Relaxed point defects in Mg2ZnTe3 (Cmc21)

Each is one defect in a periodic cell, named by the atoms that it adds and removes. Nearby atoms may have rearranged, and its site needn't be the most stable one. Unless it was free, the lattice is the bulk crystal's, which may come from another functional.

One Te vacancy (Mg16Te23Zn8, charge +2), relaxed in r2SCAN:
47
Lattice="0 -7.7762 7.3282 0 -7.7762 -7.3282 13.4862 0 0" pbc="T T T"
Te 13.477 -8.999 -4.655
Te 6.763 -5.034 -4.694
Te 11.371 -5.165 -4.571
Te 4.596 -9.184 -4.537
Te 8.905 -9.073 -4.519
Zn 6.803 -10.427 -3.65
Mg 11.213 -10.375 -3.67
Mg 9.007 -6.402 -3.724
Mg 2.225 -10.285 -3.611
Mg 5.126 -6.776 -3.414
Zn 12.93 -6.826 -3.408
Mg 2.239 -12.972 -1.188
Te 13.411 -14.403 -1.01
Te 6.745 -10.452 -1.001
Te 6.744 -2.684 -0.972
Te 4.634 -14.236 -0.89
Te 8.899 -14.211 -0.86
Te 11.299 -10.314 -0.882
Te 13.458 -6.572 -0.903
Te 8.88 -6.437 -0.929
Te 2.152 -10.264 -0.827
Te 4.564 -6.412 -0.776
Te 2.148 -2.558 -0.769
Te 11.292 -2.551 -0.82
Mg 11.233 -12.958 -0.048
Zn 6.769 -12.895 -0.036
Mg 4.54 -9.105 0.009
Mg 8.958 -9.069 -0.006
Zn 13.424 -9.067 -0.004
Mg 11.179 -5.197 0.017
Zn 6.787 -5.125 0.01
Mg 4.539 -1.311 0.007
Mg 8.948 -1.294 0.028
Zn 13.435 -1.279 0.01
Mg 2.213 -5.208 0.076
Te 13.426 -8.993 2.652
Te 6.825 -5.07 2.651
Te 4.633 -9.136 2.793
Te 8.911 -9.132 2.785
Te 11.289 -5.23 2.787
Te 2.172 -5.251 2.942
Mg 4.667 -6.474 3.631
Zn 6.797 -10.393 3.735
Mg 11.222 -10.328 3.747
Mg 8.979 -6.504 3.686
Zn 13.366 -6.548 3.654
Mg 2.234 -9.704 3.91

One Te vacancy (Mg16Te23Zn8, charge -2), loosely relaxed in r2SCAN:
47
Lattice="0 -7.7762 7.3282 0 -7.7762 -7.3282 13.4862 0 0" pbc="T T T"
Te 6.809 -5.136 -4.691
Te 4.569 -9.152 -4.563
Te 0.002 -8.894 -4.601
Te 2.243 -5.184 -4.616
Te 8.95 -9.165 -4.542
Te 11.481 -5.294 -4.357
Mg 2.123 -10.414 -3.728
Zn 6.753 -10.417 -3.709
Mg 11.369 -10.413 -3.689
Mg 4.523 -6.461 -3.723
Mg 9.066 -6.491 -3.656
Zn 0.279 -5.644 -2.562
Te 0.021 -14.394 -0.955
Te 4.549 -14.176 -0.959
Te 6.702 -10.496 -1.03
Te 6.762 -2.698 -1.03
Te 11.266 -10.414 -0.876
Te 1.966 -10.156 -0.939
Te 8.921 -6.466 -0.863
Te 4.5 -6.435 -0.916
Te 2.217 -2.507 -0.904
Te 8.968 -14.289 -0.832
Te 11.418 -2.8 -0.79
Mg 1.918 -5.268 -0.369
Zn 6.759 -12.978 -0.052
Mg 2.189 -12.801 -0.076
Mg 4.393 -9.144 -0.127
Mg 11.666 -5.729 -0.119
Mg 8.96 -9.145 -0.046
Zn 6.72 -5.182 -0.047
Mg 9.08 -1.451 -0.012
Mg 4.539 -1.28 -0.029
Mg 11.334 -13.004 0.139
Zn 12.755 -8.192 0.065
Zn 0.009 -1.341 0.118
Te 2.071 -5.299 2.57
Te 6.755 -5.124 2.641
Te 4.623 -9.113 2.705
Te 13.469 -9.022 2.698
Te 11.338 -5.289 2.74
Te 8.946 -9.152 2.791
Mg 4.445 -6.45 3.539
Zn 6.762 -10.427 3.614
Mg 2.265 -10.337 3.61
Mg 11.3 -10.405 3.742
Zn 13.454 -6.592 3.712
Mg 9.014 -6.486 3.67

One Te vacancy (Mg16Te23Zn8, charge +1, atomic moments summing to 0.4 μB), relaxed in r2SCAN:
47
Lattice="0 -7.7762 7.3282 0 -7.7762 -7.3282 13.4862 0 0" pbc="T T T"
Te 0.078 -8.946 -4.711
Te 6.851 -5.063 -4.675
Te 8.882 -9.084 -4.555
Te 11.453 -5.102 -4.631
Te 4.591 -9.173 -4.522
Zn 6.794 -10.421 -3.652
Mg 11.291 -10.208 -3.682
Mg 9.183 -6.427 -3.723
Mg 2.199 -10.277 -3.607
Mg 5.145 -6.757 -3.421
Zn 12.206 -7.205 -3.176
Mg 2.229 -12.976 -1.229
Te 13.408 -14.411 -1.012
Te 6.763 -10.454 -0.994
Te 6.745 -2.679 -0.984
Te 4.639 -14.23 -0.868
Te 8.913 -14.212 -0.879
Te 11.313 -10.302 -0.892
Te 0.012 -6.561 -0.92
Te 8.916 -6.409 -0.925
Te 11.296 -2.57 -0.854
Te 2.136 -10.271 -0.815
Te 4.586 -6.415 -0.777
Te 2.171 -2.576 -0.79
Zn 6.794 -12.902 -0.014
Mg 11.238 -12.935 -0.048
Mg 4.534 -9.115 -0.016
Mg 8.987 -9.047 -0.026
Zn 13.412 -9.005 0.018
Mg 11.256 -5.219 0.043
Zn 6.813 -5.128 0.005
Mg 4.539 -1.313 0.017
Mg 8.969 -1.301 0.002
Zn 13.439 -1.307 0.003
Mg 2.21 -5.227 0.092
Te 13.41 -8.977 2.675
Te 6.814 -5.069 2.655
Te 4.624 -9.154 2.782
Te 8.889 -9.081 2.772
Te 11.302 -5.136 2.818
Te 2.194 -5.259 2.974
Zn 6.803 -10.409 3.712
Mg 11.184 -10.34 3.708
Mg 4.677 -6.498 3.652
Mg 9.008 -6.45 3.672
Zn 13.343 -6.532 3.666
Mg 2.216 -9.752 3.887

One Te vacancy (Mg16Te23Zn8, charge -3, atomic moments summing to 0.3 μB), loosely relaxed in r2SCAN:
47
Lattice="0 -7.7762 7.3282 0 -7.7762 -7.3282 13.4862 0 0" pbc="T T T"
Te 6.74 -5.142 -4.686
Te 4.558 -9.159 -4.555
Te 8.936 -9.159 -4.556
Te 0.008 -8.928 -4.624
Te 2.152 -5.234 -4.559
Te 11.337 -5.231 -4.554
Mg 2.127 -10.433 -3.694
Zn 6.746 -10.419 -3.71
Mg 11.374 -10.421 -3.696
Mg 4.454 -6.473 -3.686
Mg 9.029 -6.468 -3.698
Zn 0.016 -5.528 -2.505
Te 6.753 -10.492 -1.024
Te 6.742 -2.688 -1.03
Te 0.006 -14.391 -0.928
Te 4.547 -14.244 -0.905
Te 8.957 -14.215 -0.905
Te 2.078 -10.236 -0.91
Te 11.438 -10.206 -0.904
Te 4.515 -6.446 -0.887
Te 8.959 -6.439 -0.897
Te 2.151 -2.727 -0.821
Te 11.322 -2.698 -0.818
Mg 1.73 -5.705 -0.262
Mg 11.71 -5.636 -0.267
Mg 4.454 -9.137 -0.096
Mg 9.047 -9.123 -0.094
Zn 6.736 -5.202 -0.076
Zn 6.745 -12.979 -0.048
Mg 2.202 -12.858 -0.018
Mg 11.312 -12.843 -0.013
Mg 4.447 -1.379 -0.027
Mg 9.026 -1.355 -0.03
Zn 13.428 -7.899 0.106
Zn 0.006 -1.381 0.095
Te 6.744 -5.124 2.633
Te 4.578 -9.141 2.75
Te 8.915 -9.137 2.749
Te 2.112 -5.314 2.678
Te 11.379 -5.302 2.69
Te 0.001 -9.041 2.756
Zn 6.746 -10.422 3.612
Mg 4.462 -6.473 3.6
Mg 9.029 -6.466 3.599
Mg 2.227 -10.405 3.706
Mg 11.264 -10.4 3.708
Zn 0.005 -6.608 3.751

One Mg vacancy (Mg15Te24Zn8, charge -2), relaxed in r2SCAN:
47
Lattice="0 -7.7762 7.3282 0 -7.7762 -7.3282 13.4862 0 0" pbc="T T T"
Te 0.005 -8.973 -4.666
Te 2.157 -5.247 -4.673
Te 6.728 -5.107 -4.663
Te 4.563 -9.121 -4.541
Te 8.909 -9.132 -4.537
Te 11.336 -5.254 -4.538
Mg 11.291 -10.354 -3.653
Zn 0.117 -6.476 -3.659
Mg 8.967 -6.454 -3.683
Mg 4.415 -6.432 -3.693
Mg 2.21 -10.358 -3.574
Zn 6.712 -10.396 -3.65
Te 0.157 -14.275 -0.956
Te 6.727 -10.459 -0.982
Te 13.48 -6.557 -0.982
Te 6.724 -2.67 -0.997
Te 8.946 -14.185 -0.858
Te 11.337 -10.309 -0.856
Te 4.576 -6.438 -0.876
Te 8.9 -6.424 -0.87
Te 2.167 -2.529 -0.873
Te 11.327 -2.538 -0.878
Te 4.483 -14.122 -0.818
Te 2.15 -10.448 -0.829
Zn 6.677 -12.991 -0.05
Mg 11.385 -13.014 -0.04
Mg 4.407 -9.124 -0.037
Mg 8.967 -9.102 -0.016
Zn 0.122 -9.048 -0.037
Mg 2.225 -5.175 0.001
Mg 11.267 -5.189 0.007
Zn 6.718 -5.136 0.006
Mg 8.97 -1.299 -0.023
Mg 4.501 -1.193 -0.036
Zn 0.004 -1.144 -0.044
Te 0.017 -8.985 2.664
Te 6.723 -5.101 2.683
Te 4.56 -9.116 2.789
Te 8.907 -9.127 2.793
Te 2.158 -5.236 2.786
Te 11.329 -5.245 2.804
Mg 2.218 -10.47 3.647
Zn 6.711 -10.416 3.646
Mg 11.289 -10.37 3.639
Mg 8.968 -6.461 3.674
Zn 0.011 -6.563 3.777
Mg 4.489 -6.477 3.772

One Mg vacancy (Mg15Te24Zn8, charge -1, atomic moments summing to 0.6 μB), relaxed in r2SCAN:
47
Lattice="0 -7.7762 7.3282 0 -7.7762 -7.3282 13.4862 0 0" pbc="T T T"
Te 2.147 -5.251 -4.733
Te 6.727 -5.1 -4.662
Te 0.007 -8.969 -4.65
Te 4.562 -9.115 -4.534
Te 8.906 -9.127 -4.539
Te 11.334 -5.251 -4.513
Zn 6.721 -10.391 -3.659
Mg 11.275 -10.35 -3.66
Zn 0.118 -6.462 -3.67
Mg 8.958 -6.457 -3.672
Mg 4.415 -6.421 -3.705
Mg 2.215 -10.366 -3.622
Te 0.071 -14.3 -0.972
Te 6.741 -10.455 -0.992
Te 0.024 -6.592 -0.994
Te 6.714 -2.666 -0.99
Te 8.932 -14.192 -0.863
Te 2.137 -10.448 -0.853
Te 11.318 -10.302 -0.858
Te 4.57 -6.459 -0.886
Te 8.906 -6.403 -0.862
Te 2.176 -2.544 -0.881
Te 11.355 -2.523 -0.872
Te 4.494 -14.106 -0.82
Zn 6.698 -12.958 -0.034
Mg 11.325 -12.976 0.006
Zn 0.064 -9.074 0.001
Mg 4.448 -9.148 -0.012
Mg 8.959 -9.075 -0.003
Mg 2.236 -5.197 0.001
Mg 11.293 -5.197 0
Zn 6.709 -5.141 0.003
Mg 8.971 -1.311 -0.018
Zn 0.044 -1.196 0.003
Mg 4.493 -1.205 -0.016
Te 0.028 -8.985 2.682
Te 6.726 -5.092 2.674
Te 4.566 -9.119 2.797
Te 8.907 -9.125 2.8
Te 2.169 -5.244 2.785
Te 11.336 -5.239 2.799
Mg 2.233 -10.475 3.638
Mg 11.281 -10.361 3.646
Zn 6.723 -10.415 3.659
Zn 0.019 -6.529 3.734
Mg 8.967 -6.459 3.664
Mg 4.506 -6.471 3.753

One Zn vacancy (Mg16Te24Zn7, charge -2), relaxed in r2SCAN:
47
Lattice="0 -7.7762 7.3282 0 -7.7762 -7.3282 13.4862 0 0" pbc="T T T"
Te -0.001 -8.905 -4.655
Te 6.739 -5.1 -4.65
Te 4.559 -9.119 -4.516
Te 8.927 -9.124 -4.519
Te 2.103 -5.271 -4.516
Te 11.37 -5.271 -4.514
Zn 6.742 -10.377 -3.67
Mg 2.117 -10.34 -3.71
Mg 11.369 -10.341 -3.706
Mg 4.43 -6.404 -3.71
Mg 9.044 -6.408 -3.711
Te 13.48 -6.59 -1.072
Te 13.479 -14.359 -0.966
Te 6.742 -10.452 -0.991
Te 6.74 -2.671 -0.997
Te 4.57 -14.202 -0.868
Te 8.909 -14.203 -0.872
Te 2.138 -10.316 -0.883
Te 11.345 -10.317 -0.878
Te 4.561 -6.415 -0.877
Te 8.914 -6.415 -0.879
Te 2.168 -2.56 -0.886
Te 11.316 -2.56 -0.887
Zn 6.74 -12.923 0.009
Mg 4.48 -9.079 -0.03
Mg 9.002 -9.079 -0.03
Zn -0.001 -8.918 0.045
Mg 2.118 -5.241 -0.012
Zn 6.737 -5.156 -0.018
Mg 11.356 -5.241 -0.012
Mg 4.486 -1.314 0.012
Mg 8.996 -1.316 0.01
Mg 2.21 -12.946 0.091
Mg 11.264 -12.948 0.094
Zn -0.001 -1.299 0.089
Te 13.483 -9.011 2.712
Te 6.74 -5.082 2.669
Te 4.576 -9.11 2.78
Te 8.905 -9.11 2.779
Te 2.158 -5.253 2.802
Te 11.323 -5.254 2.802
Mg 2.24 -10.459 3.622
Mg 11.24 -10.459 3.621
Zn 6.741 -10.401 3.645
Zn 13.483 -6.558 3.711
Mg 4.506 -6.462 3.664
Mg 8.975 -6.462 3.661

One Zn vacancy (Mg16Te24Zn7, charge -1, atomic moments summing to 0.6 μB), relaxed in r2SCAN:
47
Lattice="0 -7.7762 7.3282 0 -7.7762 -7.3282 13.4862 0 0" pbc="T T T"
Te 0.001 -8.887 -4.699
Te 6.734 -5.083 -4.656
Te 4.578 -9.115 -4.529
Te 8.905 -9.115 -4.528
Te 2.105 -5.32 -4.518
Te 11.354 -5.311 -4.531
Zn 6.742 -10.395 -3.663
Mg 2.178 -10.301 -3.666
Mg 11.305 -10.3 -3.661
Mg 4.467 -6.428 -3.686
Mg 9.003 -6.427 -3.687
Te 13.477 -6.596 -1.101
Te 0.002 -14.351 -0.99
Te 6.744 -10.453 -0.992
Te 6.74 -2.676 -1
Te 4.576 -14.204 -0.876
Te 8.906 -14.205 -0.877
Te 2.137 -10.319 -0.859
Te 11.351 -10.317 -0.854
Te 4.562 -6.415 -0.867
Te 8.917 -6.413 -0.867
Te 2.164 -2.57 -0.868
Te 11.319 -2.568 -0.868
Zn 6.742 -12.92 0.004
Mg 4.492 -9.08 -0.025
Mg 8.993 -9.08 -0.022
Zn 0.002 -8.922 0.045
Mg 2.121 -5.261 -0.009
Mg 11.357 -5.257 -0.004
Zn 6.739 -5.151 -0.011
Mg 4.5 -1.314 0.001
Mg 8.981 -1.315 0.002
Zn 13.485 -1.279 0.013
Mg 2.224 -12.968 0.067
Mg 11.259 -12.973 0.056
Te 13.483 -8.999 2.707
Te 6.737 -5.092 2.669
Te 4.552 -9.128 2.788
Te 8.927 -9.127 2.789
Te 2.138 -5.209 2.802
Te 11.342 -5.207 2.809
Mg 2.213 -10.457 3.646
Mg 11.265 -10.456 3.645
Zn 6.74 -10.386 3.651
Mg 4.492 -6.457 3.657
Mg 8.984 -6.457 3.656
Zn 13.485 -6.534 3.693

One interstitial Te atom (Mg16Te25Zn8, charge -2), relaxed in r2SCAN:
49
Lattice="0 -7.7762 7.3282 0 -7.7762 -7.3282 13.4862 0 0" pbc="T T T"
Te 6.746 -7.934 -5.43
Te 0.007 -9.011 -4.703
Te 2.23 -5.351 -4.493
Te 11.261 -5.343 -4.493
Te 3.999 -9.498 -4.31
Te 9.504 -9.484 -4.315
Zn 6.752 -10.135 -3.922
Mg 4.692 -6.71 -3.897
Mg 8.798 -6.699 -3.898
Zn 0 -6.582 -3.651
Mg 1.824 -10.673 -3.471
Mg 11.672 -10.677 -3.481
Te 6.746 -10.381 -1.173
Te 6.75 -2.606 -1.079
Te 0.002 -14.436 -0.968
Te 0.002 -6.65 -0.975
Te 4.597 -6.419 -1.039
Te 8.893 -6.419 -1.04
Te 4.577 -14.149 -0.942
Te 8.912 -14.147 -0.943
Te 2.254 -2.542 -0.877
Te 11.239 -2.546 -0.874
Te 2.116 -10.396 -0.717
Te 11.376 -10.4 -0.727
Zn 6.746 -5.091 -0.161
Mg 4.543 -9.053 -0.12
Mg 8.951 -9.055 -0.124
Mg 2.254 -5.218 -0.084
Mg 11.235 -5.221 -0.082
Zn 6.745 -12.796 0.029
Zn 0.002 -1.399 -0.049
Mg 2.232 -13.065 0.054
Mg 11.257 -13.064 0.053
Zn 0 -9.088 0.147
Mg 4.602 -1.248 0.28
Mg 8.891 -1.245 0.281
Te 6.743 -4.948 2.527
Te 6.744 -12.42 2.672
Te 4.519 -8.924 2.702
Te 8.972 -8.93 2.7
Te 2.035 -5.409 2.724
Te 11.445 -5.416 2.725
Te 0.004 -9.223 2.785
Zn 6.745 -10.052 3.615
Mg 4.526 -6.285 3.605
Mg 8.954 -6.292 3.604
Mg 2.371 -10.448 3.66
Mg 11.123 -10.444 3.664
Zn -0.001 -6.784 3.694

One interstitial Te atom (Mg16Te25Zn8, charge -1, atomic moments summing to 0.6 μB), relaxed in r2SCAN:
49
Lattice="0 -7.7762 7.3282 0 -7.7762 -7.3282 13.4862 0 0" pbc="T T T"
Te 6.742 -7.685 -5.381
Te 0.005 -9.059 -4.676
Te 2.209 -5.372 -4.512
Te 11.281 -5.366 -4.511
Te 4.152 -9.532 -4.389
Te 9.344 -9.523 -4.391
Zn 6.748 -10.265 -3.837
Mg 4.629 -6.678 -3.834
Mg 8.858 -6.674 -3.834
Zn 0 -6.612 -3.642
Mg 1.913 -10.701 -3.514
Mg 11.58 -10.699 -3.517
Te 6.747 -10.344 -1.135
Te 0.002 -14.432 -0.972
Te 0.002 -6.63 -0.979
Te 4.594 -6.414 -1.014
Te 8.896 -6.411 -1.014
Te 6.746 -2.601 -1.022
Te 4.578 -14.114 -0.946
Te 8.911 -14.111 -0.943
Te 2.246 -2.529 -0.872
Te 11.243 -2.53 -0.865
Te 2.133 -10.377 -0.765
Te 11.364 -10.376 -0.768
Mg 4.526 -9.044 -0.086
Mg 8.97 -9.043 -0.088
Mg 2.246 -5.202 -0.079
Mg 11.244 -5.204 -0.072
Zn 6.744 -5.114 -0.129
Mg 2.217 -13.04 0.034
Mg 11.274 -13.036 0.034
Zn 6.744 -12.756 -0.014
Zn 0.002 -1.379 -0.031
Zn 0.004 -9.071 0.1
Mg 4.586 -1.198 0.191
Mg 8.901 -1.194 0.193
Te 6.745 -5.037 2.549
Te 6.742 -12.401 2.643
Te 0.007 -9.229 2.743
Te 4.513 -8.985 2.727
Te 8.983 -8.988 2.726
Te 2.049 -5.442 2.716
Te 11.436 -5.444 2.723
Mg 8.972 -6.352 3.607
Mg 4.513 -6.348 3.604
Mg 2.332 -10.477 3.672
Mg 11.165 -10.473 3.677
Zn 6.748 -10.009 3.684
Zn 0.001 -6.8 3.693

One interstitial Mg atom (Mg17Te24Zn8, charge +1, atomic moments summing to 0.3 μB), loosely relaxed in r2SCAN:
49
Lattice="0 -7.7762 7.3282 0 -7.7762 -7.3282 13.4862 0 0" pbc="T T T"
Mg 2.283 -7.807 -6.095
Te 6.78 -5.094 -4.671
Te 4.581 -9.101 -4.593
Te 0.002 -8.974 -4.65
Te 8.916 -9.115 -4.529
Te 2.183 -5.225 -4.541
Te 11.331 -5.237 -4.537
Mg 2.252 -10.392 -3.641
Zn 6.787 -10.422 -3.632
Mg 11.217 -10.391 -3.637
Mg 8.985 -6.468 -3.646
Zn 13.461 -6.478 -3.613
Mg 4.587 -6.435 -3.63
Te 0.041 -14.343 -0.966
Te 6.737 -10.447 -0.983
Te 0.012 -6.519 -0.973
Te 6.872 -2.73 -1.032
Te 8.922 -14.184 -0.884
Te 11.37 -10.314 -0.864
Te 2.205 -10.174 -0.876
Te 8.924 -6.456 -0.86
Te 4.599 -6.379 -0.854
Te 11.29 -2.568 -0.895
Te 4.578 -14.188 -0.826
Te 2.195 -2.498 -0.829
Mg 2.24 -12.789 -0.073
Mg 4.698 -1.362 -0.114
Mg 11.267 -12.965 0.001
Zn 6.773 -12.901 0
Mg 8.992 -9.108 -0.018
Mg 4.578 -9.015 0.047
Zn 13.484 -8.971 0.008
Mg 2.245 -5.178 0.035
Zn 6.788 -5.164 0.028
Mg 11.246 -5.207 0.025
Mg 9.002 -1.26 0.014
Zn 13.381 -1.304 -0.049
Te 0.02 -8.979 2.669
Te 6.748 -5.088 2.682
Te 4.624 -9.125 2.836
Te 8.937 -9.118 2.77
Te 2.181 -5.25 2.827
Te 11.344 -5.242 2.812
Zn 6.81 -10.419 3.636
Mg 11.272 -10.356 3.634
Mg 2.251 -10.297 3.685
Zn 0.009 -6.533 3.67
Mg 4.544 -6.469 3.689
Mg 8.975 -6.474 3.652

Mg in place of one Te atom (Mg17Te23Zn8, charge +4), relaxed in r2SCAN:
48
Lattice="0 -7.7762 7.3282 0 -7.7762 -7.3282 13.4862 0 0" pbc="T T T"
Te 2.266 -5.159 -4.568
Te 4.653 -9.16 -4.538
Te 13.431 -8.982 -4.506
Zn 0.087 -6.388 -4.53
Te 11.239 -5.254 -4.473
Te 9.031 -9.135 -4.449
Mg 8.623 -6.377 -3.943
Mg 11.29 -10.71 -3.721
Mg 4.504 -6.556 -3.652
Zn 6.764 -10.435 -3.606
Mg 2.311 -10.319 -3.616
Mg 11.058 -7.796 -2.801
Te 9.036 -6.524 -1.079
Te 6.772 -10.419 -0.988
Te 0.048 -14.29 -0.924
Te 4.658 -14.198 -0.904
Te 11.381 -10.125 -0.908
Te 4.687 -6.455 -0.87
Te 6.85 -2.657 -0.946
Te 8.89 -14.113 -0.764
Te 2.28 -10.249 -0.842
Te 2.186 -2.453 -0.761
Te 11.376 -2.479 -0.762
Mg 2.377 -12.94 -0.061
Mg 11.255 -12.942 -0.059
Zn 6.687 -12.835 0.004
Zn 6.73 -5.072 0.009
Mg 4.613 -1.253 0.004
Mg 9.022 -1.204 0.03
Mg 4.617 -9.063 0.137
Mg 8.914 -9.092 0.116
Zn 0.029 -1.189 0.09
Mg 2.792 -4.88 0.278
Mg 10.719 -4.876 0.29
Zn 0.136 -9.632 0.353
Te 6.511 -12.725 2.636
Te 6.863 -5.071 2.641
Te 0.029 -9.083 2.843
Te 11.334 -5.51 2.849
Te 8.925 -9.171 2.86
Te 4.608 -9.056 2.886
Te 2.178 -5.208 2.899
Zn 6.736 -10.342 3.746
Zn 0.112 -6.594 3.726
Mg 4.607 -6.404 3.664
Mg 2.329 -10.324 3.79
Mg 11.231 -10.341 3.806
Mg 8.901 -6.567 3.801

Mg in place of one Te atom (Mg17Te23Zn8, charge -2), loosely relaxed in r2SCAN:
48
Lattice="0 -7.7762 7.3282 0 -7.7762 -7.3282 13.4862 0 0" pbc="T T T"
Te 13.393 -8.937 -4.732
Te 2.161 -5.189 -4.7
Te 6.714 -5.064 -4.728
Te 4.468 -9.09 -4.625
Te 8.819 -9.067 -4.568
Te 11.387 -5.259 -4.483
Mg 2.082 -10.325 -3.753
Mg 4.454 -6.398 -3.759
Zn 6.647 -10.372 -3.747
Mg 11.204 -10.309 -3.691
Mg 9.005 -6.374 -3.707
Zn 0.929 -6.995 -2.876
Te 6.62 -10.437 -1.063
Te 6.658 -2.629 -1.051
Te 13.394 -14.368 -0.968
Te 4.53 -14.274 -0.969
Te 2.006 -10.338 -0.996
Te 4.491 -6.302 -0.973
Te 8.91 -14.147 -0.871
Te 11.284 -10.155 -0.904
Te 8.961 -6.362 -0.889
Te 1.976 -2.748 -0.938
Te 11.208 -2.676 -0.849
Mg 13.442 -8.193 -0.403
Mg 1.569 -5.639 -0.396
Mg 4.323 -8.999 -0.221
Mg 2.179 -12.97 -0.136
Zn 6.677 -12.926 -0.072
Mg 8.876 -9.03 -0.098
Zn 6.729 -5.138 -0.12
Mg 4.317 -1.408 -0.1
Zn 13.363 -1.337 -0.053
Mg 11.679 -5.462 0.009
Mg 8.927 -1.292 -0.037
Mg 11.264 -12.824 0.09
Zn 2.097 -7.762 1.243
Te 6.67 -5.068 2.591
Te 4.419 -9.073 2.665
Te 8.804 -9.08 2.733
Te 13.288 -8.937 2.668
Te 2.024 -5.199 2.704
Te 11.218 -5.189 2.829
Mg 2.038 -10.372 3.591
Zn 6.648 -10.372 3.597
Mg 4.395 -6.391 3.558
Mg 11.114 -10.44 3.675
Zn 13.365 -6.488 3.723
Mg 8.892 -6.429 3.653

Mg in place of one Te atom (Mg17Te23Zn8, charge -4), loosely relaxed in r2SCAN:
48
Lattice="0 -7.7762 7.3282 0 -7.7762 -7.3282 13.4862 0 0" pbc="T T T"
Te 2.392 -5.121 -4.753
Te 0.042 -8.935 -4.709
Te 4.567 -9.125 -4.565
Te 6.842 -5.125 -4.588
Te 8.901 -9.118 -4.482
Te 11.426 -5.238 -4.518
Mg 2.164 -10.485 -3.806
Zn 6.713 -10.414 -3.637
Mg 4.529 -6.46 -3.633
Mg 11.345 -10.235 -3.528
Mg 9.175 -6.47 -3.524
Zn 0.526 -6.346 -3.141
Mg 12.178 -7.299 -1.564
Te 2.232 -10.427 -1.029
Te 6.769 -10.406 -0.956
Te 6.691 -2.712 -1.002
Te 0.007 -14.387 -0.925
Te 4.665 -14.283 -0.937
Te 4.228 -6.411 -0.88
Te 2.158 -2.715 -0.851
Te 11.203 -2.437 -0.855
Te 8.876 -14.219 -0.838
Te 8.979 -6.31 -0.76
Te 11.392 -10.304 -0.749
Mg 1.124 -5.758 -0.503
Mg 2.31 -13.009 -0.174
Mg 4.44 -9.066 -0.114
Zn 6.578 -5.329 -0.112
Mg 9.059 -9.005 -0.048
Zn 0.03 -1.375 -0.009
Mg 4.44 -1.378 -0.047
Mg 8.864 -1.306 0.047
Mg 11.251 -12.961 0.051
Zn 6.744 -12.893 0.052
Zn 0.536 -8.342 0.098
Mg 11.752 -5.044 0.169
Te 2.078 -5.345 2.622
Te 4.573 -9.107 2.724
Te 6.688 -5.08 2.671
Te 8.894 -9.094 2.787
Te 13.475 -9.024 2.802
Te 11.286 -5.162 2.99
Mg 4.428 -6.44 3.59
Mg 2.233 -10.358 3.714
Zn 6.721 -10.383 3.661
Mg 11.24 -10.409 3.682
Mg 8.922 -6.436 3.683
Zn 0.001 -6.548 3.753

Mg in place of one Te atom (Mg17Te23Zn8, charge -1, atomic moments summing to 0.3 μB), loosely relaxed in r2SCAN:
48
Lattice="0 -7.7762 7.3282 0 -7.7762 -7.3282 13.4862 0 0" pbc="T T T"
Te 13.409 -8.913 -4.664
Te 6.727 -5.064 -4.744
Te 4.497 -9.104 -4.633
Te 8.835 -9.082 -4.575
Te 2.128 -5.228 -4.592
Te 11.444 -5.29 -4.403
Zn 6.663 -10.38 -3.753
Mg 2.124 -10.342 -3.775
Mg 4.487 -6.424 -3.777
Mg 11.207 -10.324 -3.688
Mg 8.996 -6.403 -3.719
Zn 0.314 -6.663 -2.966
Te 6.66 -10.456 -1.076
Te 6.659 -2.641 -1.073
Te 13.42 -14.359 -0.977
Te 4.517 -14.26 -0.95
Te 2.055 -10.361 -1.014
Te 4.515 -6.348 -0.991
Te 8.933 -14.139 -0.867
Te 11.3 -10.188 -0.892
Te 8.92 -6.391 -0.904
Te 1.981 -2.734 -0.911
Te 11.236 -2.621 -0.839
Mg 0.002 -8.309 -0.452
Mg 1.722 -5.614 -0.417
Mg 4.385 -9.045 -0.222
Mg 2.175 -12.977 -0.051
Zn 6.685 -12.935 -0.086
Mg 8.895 -9.061 -0.081
Zn 6.713 -5.124 -0.096
Mg 4.339 -1.403 -0.099
Mg 11.45 -5.353 -0.019
Mg 8.909 -1.282 -0.042
Zn 13.398 -1.292 0
Mg 11.299 -12.858 0.119
Zn 2.107 -7.785 1.188
Te 13.304 -8.941 2.637
Te 6.675 -5.079 2.595
Te 4.401 -9.072 2.663
Te 8.822 -9.089 2.743
Te 2.032 -5.203 2.654
Te 11.249 -5.206 2.798
Mg 2.041 -10.372 3.619
Zn 6.655 -10.379 3.578
Mg 4.396 -6.391 3.575
Mg 8.909 -6.43 3.65
Mg 11.139 -10.418 3.686
Zn 13.403 -6.501 3.701

Mg in place of one Te atom (Mg17Te23Zn8, charge -3, atomic moments summing to 0.3 μB), loosely relaxed in r2SCAN:
48
Lattice="0 -7.7762 7.3282 0 -7.7762 -7.3282 13.4862 0 0" pbc="T T T"
Te 2.415 -5.115 -4.757
Te 0.038 -8.904 -4.67
Te 4.553 -9.143 -4.578
Te 6.815 -5.115 -4.63
Te 8.887 -9.097 -4.486
Te 11.442 -5.251 -4.496
Mg 2.158 -10.485 -3.81
Zn 6.71 -10.41 -3.655
Mg 4.547 -6.482 -3.654
Mg 11.32 -10.267 -3.59
Mg 9.115 -6.425 -3.573
Zn 0.62 -6.346 -3.168
Mg 12.393 -7.302 -1.464
Te 4.655 -14.323 -0.96
Te 2.236 -10.447 -1.033
Te 6.758 -10.436 -0.979
Te 6.685 -2.698 -1.015
Te 13.485 -14.356 -0.923
Te 4.289 -6.418 -0.895
Te 8.925 -14.166 -0.835
Te 11.417 -10.153 -0.798
Te 8.894 -6.312 -0.783
Te 2.072 -2.761 -0.832
Te 11.205 -2.467 -0.81
Mg 1.222 -5.794 -0.455
Mg 2.324 -13.024 -0.174
Mg 4.446 -9.086 -0.117
Zn 6.561 -5.256 -0.102
Mg 4.394 -1.426 -0.055
Zn 6.737 -12.921 0.014
Mg 9.01 -9.005 -0.04
Mg 8.87 -1.272 0.042
Zn 13.481 -1.321 0.016
Mg 11.297 -12.848 0.062
Mg 11.547 -5.125 0.14
Zn 0.707 -8.373 0.248
Te 2.049 -5.346 2.594
Te 6.685 -5.086 2.647
Te 4.556 -9.115 2.721
Te 8.895 -9.109 2.793
Te 13.463 -9.039 2.843
Te 11.279 -5.182 2.97
Zn 6.71 -10.387 3.641
Mg 4.412 -6.447 3.562
Mg 2.229 -10.365 3.733
Mg 11.226 -10.431 3.723
Mg 8.915 -6.446 3.685
Zn 13.481 -6.552 3.755
